Relaxed structures: P6422 TaSi2(0001) on I222 Ag2BaSnSe4(010)

6 cells of TaSi2(0001) on 2 of Ag2BaSnSe4(010), with [1-100] along [001]; the film is strained by +1.1% and −0.2% in the plane and +0.0% along its normal. The learned potential PET-MAD placed the film on the substrate, for up to three pairs of terminations. DFT then relaxed up to 6 Å on each side of the interface, with the rest of the substrate held and the rest of the film rigid, and the same atoms of each slab alone.

The strained slab of P6422 TaSi2(0001) alone (72 Si and 36 Ta atoms), relaxed in r2SCAN+rVV10:
108
Lattice="0 8.3494 0 -14.2779 0 0 0 0 24" pbc="T T F"
Si -1.876 3.149 6.337
Si -6.33 0.219 6.363
Si -1.411 0.302 6.363
Si -11.171 3.122 6.433
Si -13.28 4.639 6.407
Si -3.873 4.695 6.42
Si -13.524 7.439 6.428
Si -4.029 7.375 6.417
Si -8.707 7.454 6.401
Si -11.182 0.405 6.461
Si -6.42 2.897 6.503
Si -8.72 4.821 6.479
Ta -4.062 1.702 6.614
Ta -13.519 1.848 6.614
Ta -8.803 1.776 6.617
Ta -6.316 5.902 6.626
Ta -1.529 5.956 6.588
Ta -11.059 6.058 6.646
Si -12.321 1.039 8.705
Si -7.551 0.993 8.684
Si -2.777 1.006 8.678
Si -9.929 2.604 8.702
Si -5.169 2.559 8.709
Si -0.415 2.579 8.7
Ta -12.298 3.889 8.738
Ta -7.548 3.879 8.712
Ta -2.789 3.866 8.723
Si -5.155 5.146 8.71
Si -9.927 5.185 8.717
Si -0.396 5.185 8.69
Si -7.54 6.744 8.693
Si -2.774 6.725 8.676
Si -12.316 6.761 8.707
Ta -5.167 8.036 8.724
Ta -9.931 8.061 8.714
Ta -0.406 8.06 8.745
Si -13.432 0.371 10.904
Si -8.678 0.368 10.892
Si -3.913 0.368 10.888
Ta -11.116 1.792 10.91
Ta -6.359 1.786 10.908
Ta -1.599 1.789 10.909
Si -13.556 3.209 10.898
Si -8.787 3.208 10.894
Si -4.033 3.207 10.9
Si -11.055 4.547 10.906
Si -6.303 4.542 10.894
Si -1.538 4.547 10.892
Ta -13.494 5.965 10.911
Ta -8.732 5.968 10.912
Ta -3.974 5.965 10.906
Si -11.172 7.389 10.896
Si -6.417 7.384 10.897
Si -1.663 7.382 10.897
Si -11.165 0.371 13.086
Si -6.405 0.371 13.086
Si -1.646 0.371 13.086
Ta -13.495 1.788 13.084
Ta -8.736 1.788 13.084
Ta -3.977 1.788 13.084
Si -11.063 3.212 13.089
Si -6.304 3.212 13.089
Si -1.545 3.212 13.089
Si -13.544 4.545 13.086
Si -8.785 4.545 13.086
Si -4.026 4.545 13.086
Ta -11.115 5.963 13.084
Ta -6.356 5.963 13.084
Ta -1.597 5.963 13.084
Si -13.443 7.386 13.089
Si -8.684 7.386 13.089
Si -3.924 7.386 13.089
Si -12.309 1.022 15.248
Si -7.55 1.022 15.248
Si -2.79 1.022 15.248
Si -9.924 2.556 15.248
Si -5.164 2.556 15.248
Si -0.405 2.556 15.248
Si -9.929 5.197 15.248
Si -5.17 5.197 15.248
Si -0.411 5.197 15.248
Si -12.303 6.731 15.248
Si -7.544 6.731 15.248
Si -2.785 6.731 15.248
Ta -12.305 3.875 15.257
Ta -7.546 3.875 15.257
Ta -2.787 3.875 15.257
Ta -9.926 8.05 15.257
Ta -5.166 8.05 15.257
Ta -0.407 8.05 15.257
Ta -11.121 1.791 17.339
Ta -6.362 1.791 17.339
Ta -1.603 1.791 17.339
Ta -13.501 5.966 17.339
Ta -8.742 5.966 17.339
Ta -3.982 5.966 17.339
Si -13.536 3.151 17.448
Si -8.777 3.151 17.448
Si -4.018 3.151 17.448
Si -11.157 7.326 17.448
Si -6.397 7.326 17.448
Si -1.638 7.326 17.448
Si -13.461 0.447 17.453
Si -8.702 0.447 17.453
Si -3.943 0.447 17.453
Si -11.082 4.622 17.453
Si -6.322 4.622 17.453
Si -1.563 4.622 17.453
